Relaxed structures: Immm LiC(101) on P63/mmc MoTe2(0001)

5 cells of LiC(101) on 7 of MoTe2(0001), with [10-1] along [1-100]; the film is strained by +3.2% and −4.3% in the plane and +0.6% along its normal. The learned potential PET-MAD placed the film on the substrate, for up to three pairs of terminations. DFT then relaxed up to 6 Å on each side of the interface, with the rest of the substrate held and the rest of the film rigid, and the same atoms of each slab alone.

The interface (70 C, 70 Li, 28 Mo and 56 Te atoms), relaxed in r2SCAN+rVV10:
224
Lattice="0 6.1415 0 -12.4104 -3.0708 0 0 0 60.48" pbc="T T F"
Te -10.642 -2.047 6.84
Te -8.87 1.024 6.84
Te -5.324 1.024 6.84
Te -1.778 1.024 6.84
Te -7.097 4.094 6.84
Te -3.551 4.094 6.84
Te -0.005 4.094 6.84
Mo -8.872 -1.023 8.629
Mo -5.326 -1.023 8.629
Mo -10.644 2.048 8.629
Mo -7.099 2.048 8.629
Mo -3.553 2.048 8.629
Mo -0.007 2.048 8.629
Mo -1.78 5.119 8.629
Te -10.643 -2.047 10.423
Te -8.87 1.023 10.423
Te -5.325 1.024 10.423
Te -1.779 1.024 10.423
Te -7.098 4.094 10.423
Te -3.552 4.094 10.423
Te -0.006 4.094 10.423
Te -8.865 -1.024 13.901
Te -5.319 -1.024 13.901
Te -10.637 2.047 13.901
Te -7.092 2.047 13.901
Te -3.546 2.047 13.901
Te 0 2.047 13.901
Te -1.773 5.118 13.901
Mo -10.637 -2.047 15.696
Mo -8.865 1.024 15.696
Mo -5.319 1.024 15.696
Mo -1.773 1.024 15.696
Mo -7.092 4.094 15.696
Mo -3.546 4.094 15.696
Mo 0 4.094 15.696
Te -8.865 -1.024 17.491
Te -5.319 -1.024 17.491
Te -10.637 2.047 17.491
Te -7.092 2.047 17.491
Te -3.546 2.047 17.491
Te 0 2.047 17.491
Te -1.773 5.118 17.491
Te -10.637 -2.047 21.021
Te -8.865 1.024 21.021
Te -5.319 1.024 21.021
Te -1.773 1.024 21.021
Te -7.092 4.094 21.021
Te -3.546 4.094 21.021
Te 0 4.094 21.021
Mo -8.865 -1.024 22.816
Mo -5.319 -1.024 22.816
Mo -10.637 2.047 22.816
Mo -7.092 2.047 22.816
Mo -3.546 2.047 22.816
Mo 0 2.047 22.816
Mo -1.773 5.118 22.816
Te -10.637 -2.047 24.611
Te -8.865 1.024 24.611
Te -5.319 1.024 24.611
Te -1.773 1.024 24.611
Te -7.092 4.094 24.611
Te -3.546 4.094 24.611
Te 0 4.094 24.611
Te -8.863 -1.02 28.086
Te -5.316 -1.035 28.072
Te -10.636 2.046 28.08
Te -7.09 2.046 28.081
Te -3.544 2.027 28.066
Te 0.001 2.035 28.072
Te -1.772 5.098 28.066
Mo -10.643 -2.048 29.873
Mo -8.863 1.03 29.878
Mo -5.311 1.011 29.865
Mo -1.774 1.001 29.859
Mo -7.083 4.094 29.874
Mo -3.542 4.072 29.859
Mo -0.004 4.081 29.864
Te -8.863 -1.019 31.652
Te -5.3 -1.035 31.658
Te -10.649 2.047 31.656
Te -7.077 2.048 31.655
Te -3.537 2.023 31.659
Te -0.015 2.035 31.658
Te -1.777 5.094 31.659
Li -8.879 -0.67 34.609
Li -3.922 -0.65 34.59
Li -11.352 2.408 34.599
Li -6.406 2.408 34.6
Li -1.426 2.421 34.589
C -11.986 0.373 35.177
C -10.734 0.361 35.177
C -7.024 0.361 35.178
C -5.772 0.373 35.178
C -2.059 0.383 35.167
C -0.806 0.376 35.166
C -9.505 3.43 35.181
C -8.253 3.43 35.181
C -4.542 3.446 35.167
C -3.288 3.453 35.167
Li -11.361 -1.691 35.912
Li -8.88 1.375 35.913
Li -3.915 1.389 35.907
Li -6.397 4.45 35.913
Li -1.432 4.46 35.907
Li -11.36 0.551 37.436
Li -6.394 0.551 37.436
Li -1.431 0.557 37.431
Li -8.877 3.618 37.438
Li -3.912 3.627 37.432
C -11.985 -1.531 38.183
C -10.733 -1.532 38.187
C -7.021 -1.533 38.184
C -9.503 1.537 38.185
C -8.251 1.537 38.188
C -4.539 1.542 38.181
C -3.286 1.543 38.182
C -5.768 4.611 38.186
C -2.057 4.614 38.18
C -0.804 4.613 38.183
Li -8.877 -0.548 38.921
Li -3.913 -0.543 38.919
Li -11.359 2.525 38.921
Li -6.395 2.525 38.921
Li -1.431 2.527 38.919
Li -11.367 -1.358 40.449
Li -6.403 -1.358 40.449
Li -8.885 1.713 40.449
Li -3.921 1.713 40.449
Li -1.439 4.784 40.449
C -8.26 -0.4 41.182
C -3.296 -0.4 41.182
C -9.51 -0.326 41.19
C -4.546 -0.326 41.19
C -11.992 2.745 41.19
C -10.742 2.671 41.182
C -7.028 2.745 41.19
C -5.778 2.671 41.182
C -2.064 2.745 41.19
C -0.814 2.671 41.182
Li -11.373 0.629 41.921
Li -6.409 0.629 41.921
Li -1.444 0.629 41.921
Li -8.89 3.7 41.921
Li -3.926 3.7 41.921
Li -8.885 -0.198 43.441
Li -3.921 -0.198 43.441
Li -11.367 2.872 43.441
Li -6.403 2.872 43.441
Li -1.439 2.872 43.441
C -9.51 -2.237 44.182
C -11.992 0.834 44.182
C -10.742 0.76 44.174
C -7.028 0.834 44.182
C -5.778 0.76 44.174
C -2.064 0.834 44.182
C -0.814 0.76 44.174
C -8.26 3.831 44.174
C -3.296 3.831 44.174
C -4.546 3.905 44.182
Li -11.373 -1.282 44.912
Li -6.409 -1.282 44.912
Li -8.89 1.789 44.912
Li -3.926 1.789 44.912
Li -1.444 4.859 44.912
Li -8.885 -2.109 46.432
Li -11.367 0.961 46.432
Li -6.403 0.961 46.432
Li -1.439 0.961 46.432
Li -3.921 4.032 46.432
C -10.742 -1.151 47.165
C -5.778 -1.151 47.165
C -11.992 -1.077 47.173
C -7.028 -1.077 47.173
C -8.26 1.92 47.165
C -3.296 1.92 47.165
C -9.51 1.994 47.173
C -4.546 1.994 47.173
C -0.814 4.991 47.165
C -2.064 5.064 47.173
Li -8.89 -0.122 47.903
Li -3.926 -0.122 47.903
Li -11.373 2.948 47.903
Li -6.409 2.948 47.903
Li -1.444 2.948 47.903
Li -11.383 -0.942 49.409
Li -6.419 -0.942 49.409
Li -8.901 2.129 49.409
Li -3.937 2.129 49.409
Li -1.455 5.199 49.409
C -9.526 0.047 50.144
C -8.276 0.046 50.144
C -4.561 0.047 50.144
C -3.312 0.046 50.144
C -12.008 3.118 50.144
C -10.758 3.116 50.144
C -7.043 3.118 50.144
C -5.794 3.116 50.144
C -2.079 3.118 50.144
C -0.83 3.116 50.144
Li -8.906 -2.028 50.9
Li -11.388 1.043 50.9
Li -6.424 1.043 50.9
Li -1.46 1.043 50.9
Li -3.942 4.113 50.9
Li -8.906 0.219 52.396
Li -3.942 0.219 52.396
Li -11.388 3.29 52.396
Li -6.424 3.29 52.396
Li -1.46 3.29 52.396
C -9.528 -1.825 53.148
C -8.277 -1.818 53.149
C -12.01 1.246 53.148
C -7.046 1.246 53.148
C -2.082 1.246 53.148
C -10.759 1.252 53.149
C -5.795 1.253 53.149
C -0.831 1.252 53.149
C -4.564 4.316 53.148
C -3.313 4.323 53.149
Li -11.384 -0.782 53.704
Li -6.42 -0.782 53.704
Li -8.902 2.289 53.704
Li -3.938 2.289 53.704
Li -1.456 5.36 53.704

The strained slab of Immm LiC(101) alone (70 C and 70 Li atoms), relaxed in r2SCAN+rVV10:
140
Lattice="0 6.1415 0 -12.4104 -3.0708 0 0 0 33.6" pbc="T T F"
Li -8.881 -0.68 7.251
Li -3.917 -0.68 7.251
Li -11.363 2.391 7.251
Li -6.399 2.391 7.251
Li -1.435 2.391 7.251
C -11.989 0.349 7.799
C -10.737 0.349 7.798
C -7.025 0.349 7.799
C -5.772 0.349 7.798
C -2.061 0.349 7.799
C -0.808 0.349 7.798
C -9.507 3.42 7.799
C -8.255 3.42 7.798
C -4.543 3.42 7.799
C -3.29 3.42 7.798
Li -11.362 -1.703 8.553
Li -8.88 1.368 8.553
Li -3.916 1.368 8.553
Li -6.398 4.439 8.553
Li -1.434 4.439 8.553
Li -11.359 0.543 10.071
Li -6.395 0.543 10.071
Li -1.431 0.543 10.071
Li -8.877 3.614 10.071
Li -3.913 3.614 10.071
C -11.985 -1.539 10.811
C -10.732 -1.538 10.815
C -7.02 -1.539 10.811
C -9.502 1.532 10.811
C -8.25 1.533 10.815
C -4.538 1.532 10.811
C -3.286 1.532 10.815
C -5.768 4.603 10.815
C -2.056 4.603 10.811
C -0.804 4.603 10.815
Li -8.876 -0.552 11.556
Li -3.912 -0.552 11.556
Li -11.358 2.518 11.556
Li -6.394 2.518 11.556
Li -1.43 2.518 11.556
Li -11.364 -1.361 13.07
Li -6.4 -1.361 13.07
Li -8.882 1.71 13.07
Li -3.918 1.71 13.07
Li -1.436 4.781 13.07
C -8.257 -0.402 13.803
C -3.293 -0.402 13.803
C -9.507 -0.329 13.811
C -4.543 -0.329 13.811
C -11.989 2.742 13.811
C -10.739 2.668 13.803
C -7.025 2.742 13.811
C -5.775 2.668 13.803
C -2.061 2.742 13.811
C -0.811 2.668 13.803
Li -11.37 0.626 14.542
Li -6.406 0.626 14.542
Li -1.441 0.626 14.542
Li -8.888 3.697 14.542
Li -3.924 3.697 14.542
Li -8.882 -0.201 16.061
Li -3.918 -0.201 16.061
Li -11.364 2.869 16.061
Li -6.4 2.869 16.061
Li -1.436 2.87 16.061
C -9.507 -2.24 16.802
C -11.989 0.831 16.802
C -10.739 0.757 16.795
C -7.025 0.831 16.802
C -5.775 0.757 16.795
C -2.061 0.831 16.802
C -0.811 0.757 16.795
C -8.257 3.828 16.795
C -3.293 3.828 16.795
C -4.543 3.902 16.802
Li -11.37 -1.285 17.533
Li -6.406 -1.285 17.533
Li -8.888 1.786 17.533
Li -3.924 1.786 17.533
Li -1.441 4.857 17.533
Li -8.882 -2.112 19.053
Li -11.364 0.958 19.053
Li -6.4 0.958 19.053
Li -1.436 0.959 19.053
Li -3.918 4.029 19.053
C -10.739 -1.154 19.786
C -5.775 -1.154 19.786
C -11.989 -1.08 19.794
C -7.025 -1.08 19.794
C -8.257 1.917 19.786
C -3.293 1.917 19.786
C -9.507 1.991 19.794
C -4.543 1.991 19.794
C -0.811 4.988 19.786
C -2.061 5.061 19.794
Li -8.888 -0.125 20.524
Li -3.924 -0.125 20.524
Li -11.37 2.946 20.524
Li -6.406 2.946 20.524
Li -1.441 2.946 20.524
Li -11.38 -0.945 22.03
Li -6.416 -0.945 22.03
Li -8.898 2.126 22.03
Li -3.934 2.126 22.03
Li -1.452 5.197 22.03
C -9.523 0.044 22.765
C -8.273 0.043 22.765
C -4.559 0.044 22.765
C -3.309 0.043 22.765
C -12.005 3.115 22.765
C -10.755 3.113 22.765
C -7.041 3.115 22.765
C -5.791 3.113 22.765
C -2.076 3.115 22.765
C -0.827 3.113 22.765
Li -8.903 -2.031 23.521
Li -11.385 1.04 23.521
Li -6.421 1.04 23.521
Li -1.457 1.04 23.521
Li -3.939 4.111 23.521
Li -8.903 0.216 25.017
Li -3.939 0.216 25.017
Li -11.385 3.287 25.017
Li -6.421 3.287 25.017
Li -1.457 3.287 25.017
C -9.525 -1.828 25.769
C -8.275 -1.821 25.77
C -12.007 1.243 25.769
C -10.757 1.25 25.77
C -7.043 1.243 25.769
C -5.793 1.25 25.77
C -2.079 1.243 25.769
C -0.828 1.25 25.77
C -4.561 4.314 25.769
C -3.31 4.32 25.77
Li -11.381 -0.785 26.325
Li -6.417 -0.785 26.325
Li -8.899 2.286 26.325
Li -3.935 2.286 26.325
Li -1.453 5.357 26.325
